Relaxed point defects in Zn3Mg2S4Te (R3m)

Each is one defect in a periodic cell, named by the atoms that it adds and removes. Nearby atoms may have rearranged, and its site needn't be the most stable one. Unless it was free, the lattice is the bulk crystal's, which may come from another functional.

One interstitial Mg atom (Mg15S28Te7Zn21, charge +2), loosely relaxed in r2SCAN:
71
Lattice="-7.9969 -6.9256 0 1.9992 -10.3883 0 0 -2.3085 16.3202" pbc="T T T"
Zn -2.017 -10.396 0.009
Zn -7.958 -6.957 0.008
Zn -2.013 -3.535 -0.002
Zn -4.163 -14.02 0.12
Zn -5.795 -10.501 0.126
Zn -3.996 -6.959 0.056
Zn -0.038 -6.733 0.122
S -6.011 -17.337 2.298
S -1.999 -10.415 2.3
S -4.004 -6.945 2.337
S -2.001 -3.48 2.29
S -4.003 -13.882 2.367
S -5.99 -10.41 2.374
S -0.01 -6.937 2.369
Mg -6.006 -15.042 3.145
Mg -0.005 -11.568 3.112
Mg -6.008 -8.083 3.127
Mg -2.017 -8.112 3.127
Mg -3.98 -4.642 3.131
Mg -3.982 -11.565 3.153
Mg -0.016 -4.622 3.15
S -6.006 -15.017 5.572
S -3.986 -11.557 5.583
S -0.001 -11.554 5.556
S -6.008 -8.083 5.566
S -2.003 -8.084 5.566
S -3.989 -4.625 5.572
S -0.007 -4.612 5.581
Zn -3.994 -16.163 6.239
Zn -5.999 -12.704 6.227
Zn -4.002 -9.241 6.226
Zn -0.002 -9.248 6.24
Zn -1.985 -12.709 6.255
Zn -1.995 -5.784 6.254
Zn -0.001 -2.305 6.256
S -3.997 -16.159 8.577
S -5.999 -12.705 8.568
S -1.99 -12.701 8.609
S -4.007 -9.241 8.561
S 0.001 -9.244 8.577
S -2.004 -5.772 8.611
S -0.011 -2.312 8.613
Zn -1.996 -3.469 9.113
Zn -5.991 -17.299 9.237
Zn -4.011 -13.861 9.224
Zn -5.981 -10.405 9.222
Zn -2.005 -10.372 9.22
Zn -4.014 -6.947 9.226
Zn 0.015 -6.946 9.219
S -5.957 -17.298 11.598
S -4.041 -13.833 11.588
S -5.965 -10.383 11.581
S -2.025 -10.38 11.58
S -4 -6.969 11.583
S 0 -6.982 11.583
S -1.998 -3.473 11.803
Mg -2.129 -15.083 12.27
Mg 0.006 -11.406 12.29
Mg 0.127 -4.706 12.275
Mg -5.997 -15.012 12.382
Mg -3.992 -11.544 12.373
Mg -5.992 -8.096 12.371
Mg -2.004 -8.091 12.365
Mg -0.004 -13.873 14.248
Te -2.13 -15.088 15.201
Te -5.997 -15.033 15.226
Te -3.989 -11.55 15.192
Te 0.014 -11.426 15.217
Te -5.982 -8.135 15.185
Te -2.037 -8.118 15.181
Te 0.105 -4.726 15.204

One interstitial Zn atom (Mg14S28Te7Zn22, charge +2), loosely relaxed in r2SCAN:
71
Lattice="-7.9969 -6.9256 0 1.9992 -10.3883 0 0 -2.3085 16.3202" pbc="T T T"
Zn -2.051 -10.385 0.014
Zn -7.952 -6.939 0.006
Zn -4.002 -6.942 0.047
Zn -4.159 -14.002 0.115
Zn -5.807 -10.494 0.13
Zn -0.012 -6.74 0.1
S -6.011 -17.331 2.295
S -2.004 -10.41 2.303
S -4.004 -6.939 2.329
S -0.005 -6.939 2.35
S -1.999 -3.478 2.288
S -3.997 -13.871 2.36
S -5.999 -10.405 2.375
Mg -6.002 -15.036 3.14
Mg -0.005 -11.565 3.108
Mg -6.009 -8.076 3.128
Mg -2.015 -8.105 3.123
Mg -3.978 -4.638 3.131
Mg -0.019 -4.626 3.15
Mg -3.986 -11.556 3.156
S -6.004 -15.021 5.569
S -3.988 -11.557 5.586
S 0 -11.558 5.554
S -6.007 -8.085 5.567
S -2.005 -8.086 5.564
S -3.989 -4.629 5.572
S -0.003 -4.619 5.582
Zn -3.995 -16.167 6.245
Zn -5.996 -12.712 6.24
Zn -0.003 -9.251 6.238
Zn -4.002 -9.242 6.238
Zn -1.985 -12.712 6.253
Zn -1.993 -5.787 6.255
Zn 0 -2.31 6.255
S -4.004 -16.164 8.583
S -5.997 -12.708 8.579
S -1.989 -12.707 8.608
S -4.006 -9.241 8.572
S -0.005 -9.246 8.576
S -2.003 -5.782 8.612
S -0.012 -2.314 8.613
Zn -1.995 -3.478 9.089
Zn -6.002 -17.302 9.244
Zn -4.009 -13.868 9.235
Zn -5.982 -10.407 9.233
Zn -2.005 -10.381 9.229
Zn 0.019 -6.951 9.231
Zn -4.019 -6.946 9.238
S -5.971 -17.308 11.603
S -4.027 -13.845 11.596
S -5.975 -10.389 11.589
S -2.022 -10.392 11.586
S -3.998 -6.961 11.593
S 0.002 -6.975 11.591
S -1.994 -3.476 11.814
Mg -2.099 -15.07 12.297
Mg 0.001 -11.438 12.312
Mg 0.105 -4.695 12.3
Mg -5.995 -15.016 12.368
Mg -3.997 -11.551 12.367
Mg -5.994 -8.095 12.358
Mg -2.002 -8.097 12.352
Zn 0.007 -13.873 14.241
Te -2.091 -15.071 15.185
Te -5.983 -15.015 15.213
Te -4.015 -11.535 15.191
Te -0.005 -11.47 15.194
Te -5.981 -8.106 15.174
Te -2.023 -8.128 15.17
Te 0.085 -4.705 15.188
Zn -1.999 -5.856 16.318

One interstitial Zn atom (Mg14S28Te7Zn22, charge +1, atomic moments summing to 0.6 μB), loosely relaxed in r2SCAN:
71
Lattice="-7.9969 -6.9256 0 1.9992 -10.3883 0 0 -2.3085 16.3202" pbc="T T T"
Zn -2.007 -10.396 0.003
Zn -1.986 -3.505 -0.001
Zn -4.124 -13.97 0.116
Zn -5.817 -10.478 0.131
Zn -0.025 -6.786 0.108
S -6.003 -17.326 2.297
S -1.997 -10.412 2.302
S -4 -6.938 2.295
S -1.997 -3.478 2.301
S -4.009 -13.885 2.382
S -5.975 -10.407 2.394
S -0.011 -6.927 2.375
Mg -6.015 -15.037 3.145
Mg -3.974 -11.567 3.15
Mg 0.003 -11.56 3.097
Mg -5.997 -8.072 3.108
Mg -2.021 -8.107 3.107
Mg -3.982 -4.644 3.114
Mg -0.006 -4.615 3.145
S -0.003 -11.551 5.542
S -2.012 -8.096 5.549
S -6.014 -15.023 5.577
S -4.003 -11.554 5.579
S -5.999 -8.076 5.551
S -3.994 -4.633 5.556
S -0.002 -4.619 5.576
Zn -1.997 -12.709 6.235
Zn -4.006 -9.242 6.247
Zn -1.996 -5.794 6.242
Zn 0.002 -2.304 6.24
Zn -3.996 -16.164 6.25
Zn -6.003 -12.713 6.259
Zn -0.014 -9.252 6.253
S -3.995 -16.164 8.586
S -6.003 -12.709 8.597
S -2.012 -12.705 8.566
S -0.006 -9.252 8.589
S -4.003 -9.246 8.583
S -2.001 -5.805 8.574
S 0.01 -2.303 8.574
Zn -1.997 -3.479 9.136
Zn -2.005 -10.406 9.247
Zn -5.991 -17.315 9.255
Zn -4.003 -13.862 9.258
Zn -5.993 -10.4 9.254
Zn -3.999 -6.944 9.251
Zn 0.002 -6.948 9.257
S -2.006 -3.475 11.525
S -5.991 -17.315 11.614
S -4.015 -13.859 11.62
S -6.002 -10.393 11.611
S -2.02 -10.408 11.603
S -0.001 -6.952 11.616
S -3.994 -6.95 11.606
Mg -2.033 -15.04 12.328
Mg -0.004 -11.518 12.32
Mg 0.023 -4.65 12.344
Mg -6 -15.017 12.401
Mg -4.013 -11.556 12.381
Mg -5.998 -8.087 12.368
Mg -1.998 -8.103 12.365
Zn 0.022 -13.88 14.179
Te -2.108 -15.076 15.228
Te -5.996 -15.024 15.236
Te -3.985 -11.552 15.195
Te -0.002 -11.442 15.21
Te -6.001 -8.096 15.174
Te -2.013 -8.099 15.177
Te 0.125 -4.711 15.247
Zn -7.974 -9.251 16.312
Zn -4.005 -9.247 16.316

S in place of one Mg atom (Mg13S29Te7Zn21, charge -2), loosely relaxed in r2SCAN:
70
Lattice="-7.9969 -6.9256 0 1.9992 -10.3883 0 0 -2.3085 16.3202" pbc="T T T"
Zn -3.89 -13.929 0.134
Zn -5.918 -10.474 0.054
Zn -1.898 -10.423 0.056
Zn -7.9 -7.016 0.133
Zn -3.893 -6.955 0.08
Zn -1.899 -3.549 0.086
S -0.568 -6.596 1.548
S -5.949 -17.316 2.359
S -3.958 -13.889 2.364
S -5.958 -10.459 2.35
S -1.937 -10.375 2.354
S -3.957 -6.987 2.385
S -1.933 -3.485 2.391
Mg -3.931 -11.627 3.083
Mg 0.101 -11.527 3.091
Mg -6.021 -8.105 3.083
Mg -1.807 -8.048 3.146
Mg 0.076 -4.801 3.148
Mg -3.997 -4.627 3.082
S 0.562 -7.251 3.246
S -4.006 -11.543 5.574
S 0.005 -11.52 5.583
S -5.998 -8.087 5.579
S -2.042 -8.088 5.629
S -3.996 -4.622 5.575
S -0.006 -4.574 5.632
S -6.004 -14.998 5.674
Zn -4.048 -16.133 6.202
Zn -1.99 -12.692 6.202
Zn 0.04 -9.185 6.249
Zn -1.997 -5.775 6.237
Zn -6.008 -12.748 6.251
Zn -4.013 -9.244 6.259
Zn -0.004 -2.288 6.26
S -3.996 -16.148 8.585
S -5.991 -12.67 8.633
S -1.991 -12.695 8.569
S -4.018 -9.24 8.626
S -0.013 -9.233 8.628
S -2.013 -5.779 8.6
S -0.008 -2.297 8.626
Zn -5.989 -17.299 9.269
Zn -3.985 -13.843 9.264
Zn -6.008 -10.381 9.327
Zn -2.007 -10.397 9.27
Zn -4.023 -6.918 9.269
Zn 0.008 -6.916 9.262
Zn -2.001 -3.48 9.268
S -5.985 -17.32 11.623
S -3.957 -13.83 11.619
S -2.007 -10.406 11.62
S -4.037 -6.91 11.616
S 0.014 -6.921 11.614
S -1.994 -3.505 11.616
S -6 -10.39 11.685
Mg -2.02 -8.069 12.315
Mg -5.961 -14.994 12.363
Mg 0.006 -11.575 12.364
Mg -1.99 -15.011 12.49
Mg -3.992 -11.542 12.488
Mg -5.998 -8.08 12.498
Mg 0.001 -4.633 12.479
Te -2.019 -8.073 15.038
Te -5.78 -15.016 15.098
Te 0.106 -11.723 15.098
Te -1.914 -15.058 15.273
Te -3.913 -11.579 15.275
Te -5.939 -8.141 15.271
Te 0.081 -4.694 15.254
Zn 0.132 -9.311 15.76

S in place of one Zn atom (Mg14S29Te7Zn20, charge +2), loosely relaxed in r2SCAN:
70
Lattice="-7.9969 -6.9256 0 1.9992 -10.3883 0 0 -2.3085 16.3202" pbc="T T T"
Zn -4.114 -13.795 0.085
Zn -2.002 -10.56 0.142
Zn -5.829 -10.35 0.096
Zn -3.968 -6.932 0.081
Zn -0.003 -6.93 0.076
Zn -1.995 -3.421 0.078
S -4.047 -13.854 2.343
S -5.988 -10.359 2.349
S -4.017 -6.908 2.341
S -0.017 -6.924 2.341
S -2.001 -3.448 2.339
S -2.01 -10.417 2.389
S -6.024 -17.311 2.528
Mg -4.016 -4.596 3.145
Mg 0.002 -4.607 3.144
Mg -6.031 -15.038 3.206
Mg -4.021 -11.553 3.188
Mg 0.021 -11.536 3.223
Mg -2.018 -8.081 3.15
Mg -6.038 -8.041 3.194
S -6.009 -14.989 5.633
S -0.025 -11.56 5.647
S -4.014 -11.547 5.611
S -5.987 -8.083 5.624
S -2.004 -8.08 5.582
S -4.007 -4.623 5.579
S -0.006 -4.609 5.578
Zn -4.004 -16.162 6.27
Zn -6.014 -12.694 6.278
Zn -2.017 -12.714 6.278
Zn -3.997 -9.236 6.27
Zn -0.001 -9.242 6.267
Zn -1.999 -5.775 6.258
Zn 0.001 -2.304 6.27
S -4.004 -16.157 8.612
S -6 -12.7 8.618
S -2.008 -12.709 8.617
S -3.997 -9.237 8.61
S -0.013 -9.239 8.607
S -1.997 -5.772 8.598
S -0.002 -2.311 8.618
Zn -6.007 -17.308 9.233
Zn -5.987 -10.399 9.234
Zn -2.005 -10.401 9.245
Zn -3.99 -6.922 9.222
Zn -0.001 -6.939 9.235
Zn -2.002 -3.471 9.243
Zn -4.002 -13.858 9.266
S -6.007 -17.304 11.62
S -4.004 -13.859 11.64
S -5.972 -10.404 11.617
S -2.013 -10.383 11.616
S -3.975 -6.913 11.6
S -0.004 -6.948 11.61
S -2.011 -3.473 11.628
Mg -0.011 -11.542 12.239
Mg -5.985 -8.077 12.157
Mg 0.007 -4.628 12.185
Mg -5.998 -15.001 12.344
Mg -2.011 -15.008 12.348
Mg -3.981 -11.56 12.349
Mg -2.002 -8.084 12.337
Te -0.135 -11.55 15.138
Te -5.953 -8.035 15.069
Te 0.08 -4.653 15.1
Te -2.045 -15.104 15.195
Te -6.069 -14.932 15.19
Te -3.86 -11.514 15.205
Te -2.003 -8.044 15.2
S -7.95 -9.226 15.845

S in place of one Zn atom (Mg14S29Te7Zn20, charge +1, atomic moments summing to 0.6 μB), loosely relaxed in r2SCAN:
70
Lattice="-7.9969 -6.9256 0 1.9992 -10.3883 0 0 -2.3085 16.3202" pbc="T T T"
Zn -4.089 -13.797 0.145
Zn -2.036 -10.528 0.145
Zn -5.902 -10.354 0.125
Zn -3.94 -6.945 0.134
Zn 0.018 -6.944 0.088
Zn -2.052 -3.405 0.152
S -6.003 -17.315 2.207
S -4.03 -13.854 2.403
S -5.983 -10.369 2.389
S -1.995 -10.421 2.402
S -4.001 -6.917 2.396
S -0.003 -6.942 2.362
S -1.991 -3.447 2.405
Mg -6.016 -15.129 3.13
Mg 0.111 -11.484 3.146
Mg -6.098 -8.011 3.123
Mg -4.005 -11.548 3.205
Mg -2.004 -8.093 3.16
Mg -4.003 -4.601 3.169
Mg 0.018 -4.631 3.153
S -6.006 -15.011 5.584
S -4.007 -11.545 5.627
S 0.004 -11.542 5.596
S -6 -8.075 5.579
S -2.004 -8.078 5.594
S -4.004 -4.617 5.601
S 0.002 -4.616 5.59
Zn -4.007 -16.164 6.268
Zn -6.006 -12.715 6.27
Zn -1.987 -12.696 6.267
Zn -4.01 -9.225 6.268
Zn 0.008 -9.242 6.266
Zn -1.997 -5.772 6.265
Zn 0.005 -2.3 6.271
S -4.008 -16.156 8.611
S -6.002 -12.702 8.612
S -2.005 -12.692 8.609
S -4.009 -9.224 8.606
S -0.007 -9.237 8.603
S -2.001 -5.774 8.603
S -0.006 -2.311 8.617
Zn -6.005 -17.31 9.269
Zn -4.002 -13.852 9.275
Zn -5.991 -10.396 9.265
Zn -2.014 -10.38 9.266
Zn -3.996 -6.917 9.267
Zn -0.004 -6.939 9.263
Zn -2.008 -3.471 9.268
S -6.008 -17.299 11.638
S -5.983 -10.4 11.633
S -2.021 -10.369 11.622
S -3.99 -6.92 11.621
S -0.008 -6.942 11.616
S -2.022 -3.471 11.636
S -4.006 -13.85 11.651
Mg -0.018 -11.539 12.317
Mg -6.002 -8.08 12.309
Mg -0.004 -4.619 12.3
Mg -6.007 -14.996 12.388
Mg -2.014 -15.015 12.384
Mg -3.988 -11.545 12.392
Mg -2.004 -8.073 12.395
S -7.946 -9.236 14.839
Te -0.225 -11.506 15.142
Te -5.81 -7.978 15.142
Te 0.006 -4.824 15.131
Te -2.052 -15.073 15.238
Te -6.024 -14.975 15.243
Te -3.938 -11.519 15.25
Te -1.975 -8.02 15.266

Te in place of one Zn atom (Mg14S28Te8Zn20, charge +2), relaxed in r2SCAN:
70
Lattice="-7.9969 -6.9256 0 1.9992 -10.3883 0 0 -2.3085 16.3202" pbc="T T T"
Zn -4.012 -13.776 0.065
Zn -2.059 -10.452 0.081
Zn -5.887 -10.422 0.078
Zn -3.936 -6.949 0.052
Zn 0 -6.875 0.08
Zn -2.057 -3.464 0.08
S -4.027 -13.871 2.332
S -6.003 -10.379 2.342
S -2.012 -10.398 2.346
S -4.026 -6.921 2.32
S -0.011 -6.933 2.345
S -2.009 -3.46 2.344
S -6.03 -17.33 2.756
Mg -2.02 -8.08 3.144
Mg -4.014 -4.619 3.149
Mg -0.006 -4.616 3.149
Mg -6.019 -14.983 3.242
Mg -4.014 -11.557 3.156
Mg -5.982 -8.094 3.237
Mg -0.057 -11.572 3.254
S -4.01 -11.548 5.584
S -5.975 -8.094 5.65
S -2.001 -8.079 5.573
S -4.009 -4.625 5.578
S -0.006 -4.61 5.577
S -6.008 -14.98 5.652
S -0.04 -11.568 5.664
Zn -4 -16.162 6.272
Zn -6.008 -12.683 6.28
Zn -2.032 -12.719 6.29
Zn -3.98 -9.246 6.277
Zn -0.007 -9.243 6.266
Zn -1.998 -5.777 6.257
Zn -0.002 -2.309 6.274
S -4.001 -16.157 8.609
S -6.001 -12.696 8.615
S -2.017 -12.71 8.623
S -3.994 -9.238 8.61
S -0.016 -9.24 8.602
S -1.991 -5.771 8.588
S -0.002 -2.313 8.617
Zn -6.007 -17.306 9.219
Zn -5.986 -10.399 9.234
Zn -2.008 -10.401 9.248
Zn -3.983 -6.918 9.213
Zn 0.002 -6.941 9.232
Zn -2.006 -3.472 9.233
Zn -4.008 -13.86 9.269
S -6.001 -17.296 11.596
S -4.005 -13.858 11.639
S -5.98 -10.404 11.608
S -2.025 -10.382 11.611
S 0.003 -6.954 11.601
S -3.961 -6.9 11.581
S -2.011 -3.472 11.61
Mg -5.976 -8.07 12.105
Mg -0.008 -11.537 12.183
Mg 0.002 -4.632 12.176
Mg -2.008 -15.001 12.35
Mg -1.998 -8.082 12.332
Mg -5.995 -15.002 12.358
Mg -3.991 -11.559 12.354
Te -5.771 -7.941 14.962
Te -0.218 -11.439 15.051
Te 0.023 -4.819 15.062
Te -6.019 -15.005 15.203
Te -1.998 -15.011 15.193
Te -3.979 -11.522 15.194
Te -1.987 -8.054 15.18
Te -7.934 -9.189 16.165

Te in place of one Zn atom (Mg14S28Te8Zn20, charge +1, atomic moments summing to 0.6 μB), loosely relaxed in r2SCAN:
70
Lattice="-7.9969 -6.9256 0 1.9992 -10.3883 0 0 -2.3085 16.3202" pbc="T T T"
Zn -3.976 -13.819 0.013
Zn -5.922 -10.435 0.007
Zn -1.968 -10.398 0.015
Zn 0.075 -6.98 0.013
Zn -2.063 -3.467 0.061
Te -7.462 -7.091 0.213
S -4.054 -13.883 2.303
S -6.044 -10.369 2.301
S -2.067 -10.391 2.313
S -4.039 -6.907 2.284
S -0.037 -6.912 2.309
S -2.048 -3.45 2.339
S 1.867 -10.38 2.895
Mg -4.061 -11.554 3.104
Mg -2.037 -8.075 3.1
Mg -4.044 -4.623 3.129
Mg -0.036 -4.605 3.109
Mg -6.068 -14.938 3.233
Mg -0.158 -11.573 3.25
Mg -6.019 -8.076 3.176
S -2.016 -8.079 5.545
S -4.028 -11.548 5.552
S -5.983 -8.097 5.616
S -4.03 -4.627 5.565
S -0.018 -4.604 5.55
S -6.025 -14.97 5.654
S -0.069 -11.575 5.671
Zn -2.007 -5.773 6.231
Zn -4.016 -16.172 6.265
Zn -6.022 -12.675 6.275
Zn -2.054 -12.722 6.287
Zn -3.996 -9.245 6.265
Zn -0.028 -9.244 6.265
Zn -0.011 -2.306 6.265
S -4.013 -16.16 8.602
S -6.01 -12.689 8.608
S -2.035 -12.703 8.615
S -3.998 -9.237 8.598
S -0.028 -9.226 8.6
S -1.999 -5.761 8.567
S -0.01 -2.31 8.605
Zn -6.026 -17.306 9.236
Zn -5.991 -10.395 9.246
Zn -3.986 -6.915 9.214
Zn -2.02 -3.457 9.246
Zn -4.017 -13.86 9.275
Zn -2.011 -10.396 9.271
Zn -0.008 -6.927 9.256
S -6.036 -17.295 11.59
S -4.014 -13.85 11.632
S -5.986 -10.399 11.604
S -2.021 -10.383 11.62
S -3.971 -6.9 11.569
S -0.007 -6.928 11.612
S -2.029 -3.449 11.602
Mg -6.003 -8.059 12.129
Mg -0.018 -4.598 12.23
Mg -0.022 -11.533 12.35
Mg -6.005 -15.002 12.377
Mg -2.013 -15 12.367
Mg -3.994 -11.549 12.399
Mg -2.005 -8.08 12.362
Te -5.716 -7.939 14.92
Te 0.001 -11.562 15.149
Te -0.004 -4.788 15.08
Te -5.963 -15.03 15.186
Te -1.987 -14.998 15.184
Te -3.968 -11.513 15.214
Te -1.874 -8.051 15.18
Zn -3.87 -9.206 16.308

Mg in place of one S atom (Mg15S27Te7Zn21, charge +2), loosely relaxed in r2SCAN:
70
Lattice="-7.9969 -6.9256 0 1.9992 -10.3883 0 0 -2.3085 16.3202" pbc="T T T"
Zn -5.991 -17.274 0.047
Zn -4.03 -13.873 0.053
Zn 0.037 -6.958 0.052
S -5.995 -10.381 2.26
S -2.006 -10.39 2.263
S -3.995 -6.924 2.263
S -1.997 -3.46 2.258
S -6.002 -17.26 2.381
S -4.047 -13.882 2.386
S 0.04 -6.948 2.386
Mg -4.002 -11.54 2.981
Mg -0.007 -11.545 2.983
Mg -5.994 -8.079 2.982
Mg -2.006 -8.085 2.99
Mg -3.988 -4.617 2.981
Mg 0.004 -4.604 2.982
Mg -6.003 -15.007 3.335
S -0.05 -11.592 5.48
S -3.954 -11.508 5.477
S -6 -8.161 5.479
S -2.068 -8.06 5.486
S -3.915 -4.626 5.476
S -0.017 -4.537 5.476
Zn -2.015 -12.744 6.206
Zn -5.993 -12.229 6.197
Zn -0.368 -9.431 6.18
Zn -4.011 -9.241 6.196
Zn -5.591 -6.016 6.187
Zn -1.938 -5.768 6.209
Zn -0.047 -2.264 6.219
Mg -5.985 -15.004 7.017
S -4.06 -16.128 8.478
S -5.997 -12.774 8.485
S -1.975 -12.695 8.534
S -4.008 -9.238 8.541
S 0.064 -9.189 8.482
S -2.012 -5.765 8.543
S -0.02 -2.323 8.545
Zn -6.003 -17.398 9.315
Zn -3.913 -13.818 9.309
Zn -2.079 -10.444 9.294
Zn -6.013 -10.279 9.314
Zn -3.898 -6.986 9.327
Zn -0.071 -6.881 9.335
Zn -1.999 -3.475 9.326
S -5.997 -17.317 11.606
S -4.004 -13.857 11.6
S -5.997 -10.403 11.599
S -1.981 -10.376 11.583
S -4.014 -6.93 11.615
S 0 -6.922 11.625
S -2.011 -3.466 11.633
Mg -5.998 -15.012 12.442
Mg -3.981 -11.542 12.406
Mg 0.003 -11.545 12.445
Mg -6.008 -8.095 12.448
Mg -2.001 -8.078 12.449
Mg -2.011 -15.009 12.453
Mg -0.007 -4.609 12.451
Te -5.998 -15.011 15.225
Te -2.042 -15.026 15.225
Te -3.997 -11.545 15.164
Te 0.009 -11.544 15.219
Te -6.005 -8.073 15.22
Te -1.958 -8.092 15.228
Te -0.007 -4.566 15.221
Zn -5.999 -12.686 16.254
Zn -1.999 -12.705 16.256
Zn -3.987 -9.236 16.257
Zn -1.992 -5.764 16.253

Mg in place of one S atom (Mg15S27Te7Zn21, charge -2), loosely relaxed in r2SCAN:
70
Lattice="-7.9969 -6.9256 0 1.9992 -10.3883 0 0 -2.3085 16.3202" pbc="T T T"
Zn -5.975 -17.26 0.013
Zn -3.984 -13.864 0.006
Zn -1.988 -10.407 0.005
Zn -5.996 -10.389 0.071
Zn -0.03 -6.931 0.051
S -5.979 -17.264 2.318
S -4.006 -13.831 2.315
S -1.998 -10.375 2.307
S -4 -6.898 2.308
S -0.004 -6.903 2.348
S -2.016 -3.46 2.301
S -6.002 -10.387 2.369
Mg 0.015 -11.526 3.086
Mg -5.995 -8.067 3.143
Mg -1.999 -8.064 3.134
Mg -4.016 -4.593 3.147
Mg -5.996 -14.968 3.23
Mg -3.983 -11.531 3.208
Mg -0.02 -4.598 3.219
S 0.016 -11.538 5.502
S -5.999 -15.047 5.632
S -3.895 -11.482 5.595
S -5.964 -8.138 5.561
S -1.944 -8.002 5.551
S -4.075 -4.611 5.562
S -0.07 -4.578 5.611
Zn -1.982 -12.641 6.244
Zn 0.054 -9.263 6.243
Zn -3.864 -9.243 6.24
Zn -4.071 -16.241 6.257
Zn -2.034 -5.662 6.255
Zn -0.042 -2.335 6.251
Zn -6.008 -12.726 7.67
S -3.994 -16.307 8.595
Zn -4.044 -13.878 8.626
S -1.88 -12.755 8.581
Zn -5.935 -10.444 8.585
S -0.092 -9.347 8.582
S -3.871 -9.156 8.581
Zn 0.014 -6.919 8.619
S -2.124 -5.73 8.594
S -0.034 -2.199 8.588
Zn -6.055 -17.275 9.226
Zn -2.024 -10.496 9.217
Zn -3.995 -6.933 9.249
Zn -1.913 -3.46 9.226
Mg -6.019 -12.707 10.155
S -5.991 -17.338 11.644
S -4.122 -13.793 11.63
S -6.01 -10.546 11.62
S -1.997 -10.392 11.635
S -3.996 -6.939 11.646
S 0.12 -6.871 11.644
S -2.018 -3.48 11.648
Mg -2.083 -14.982 12.303
Mg -5.99 -8.183 12.285
Mg -1.926 -8.048 12.298
Mg -0.002 -11.556 12.392
Mg -5.991 -15.072 12.526
Mg -3.963 -11.526 12.513
Mg -0.051 -4.609 12.535
Te -5.995 -8.075 15.144
Te -2.024 -14.994 15.157
Te -0.005 -11.533 15.213
Te -1.989 -8.074 15.162
Te -6.01 -15.003 15.292
Te -4.007 -11.534 15.28
Te -0.007 -4.598 15.303
Zn -3.995 -9.193 16.316
Zn -2.035 -5.783 16.315

Mg in place of one S atom (Mg15S27Te7Zn21, charge -4), relaxed in r2SCAN:
70
Lattice="-7.9969 -6.9256 0 1.9992 -10.3883 0 0 -2.3085 16.3202" pbc="T T T"
Zn -0.038 -6.94 0.012
Zn -2.041 -3.483 0.001
Zn -3.966 -13.859 0.055
Zn -5.992 -10.393 0.068
Zn -3.997 -6.891 0.075
S -5.986 -17.335 2.284
S -3.999 -13.839 2.349
S -1.949 -10.363 2.266
S -0.01 -6.932 2.311
S -2.059 -3.468 2.287
S -6.003 -10.401 2.362
S -4.008 -6.923 2.379
Mg -6.002 -15.035 3.146
Mg 0.01 -11.552 3.121
Mg -3.943 -11.51 3.143
Mg -0.053 -4.609 3.134
Mg -6.01 -8.094 3.183
Mg -1.989 -8.082 3.169
Mg -4.021 -4.611 3.197
S -5.999 -15.276 5.473
S 0.013 -11.559 5.514
S -3.744 -11.404 5.471
S -0.235 -4.491 5.463
S -5.944 -8.192 5.576
S -1.926 -7.991 5.563
S -4.115 -4.633 5.586
Zn -4.085 -16.302 6.27
Zn -1.979 -12.661 6.268
Zn 0.044 -9.286 6.265
Zn -3.832 -9.24 6.264
Zn -2.055 -5.659 6.267
Zn -0.038 -2.342 6.279
Zn -6.012 -12.678 7.357
Zn -5.886 -10.58 8.522
Zn 0.169 -6.803 8.547
S -4.004 -16.298 8.596
Zn -4.221 -13.786 8.556
S -1.913 -12.738 8.595
S -0.069 -9.319 8.59
S -3.845 -9.139 8.591
S -2.112 -5.699 8.592
S -0.021 -2.214 8.605
Zn -6.052 -17.281 9.191
Zn -1.995 -10.479 9.199
Zn -3.989 -6.907 9.215
Zn -1.929 -3.435 9.19
Mg -6.02 -12.655 10.112
S -5.995 -17.303 11.64
S -2.012 -10.382 11.645
S -4.005 -6.917 11.647
S -2.013 -3.458 11.643
S -4.069 -13.805 11.877
S -6.016 -10.442 11.885
S 0.049 -6.894 11.863
Mg -2.047 -14.976 12.331
Mg -0.002 -11.532 12.33
Mg -6.001 -8.108 12.347
Mg -1.973 -8.056 12.339
Mg -6.005 -15.046 12.534
Mg -3.972 -11.506 12.536
Mg -0.058 -4.594 12.523
Te -2.01 -15.012 15.175
Te 0.018 -11.526 15.154
Te -5.978 -8.057 15.208
Te -2.029 -8.094 15.192
Te -6.001 -15.023 15.319
Te -3.99 -11.513 15.32
Te -0.016 -4.626 15.301
Zn -5.979 -19.603 16.315
Zn -1.95 -12.703 16.294
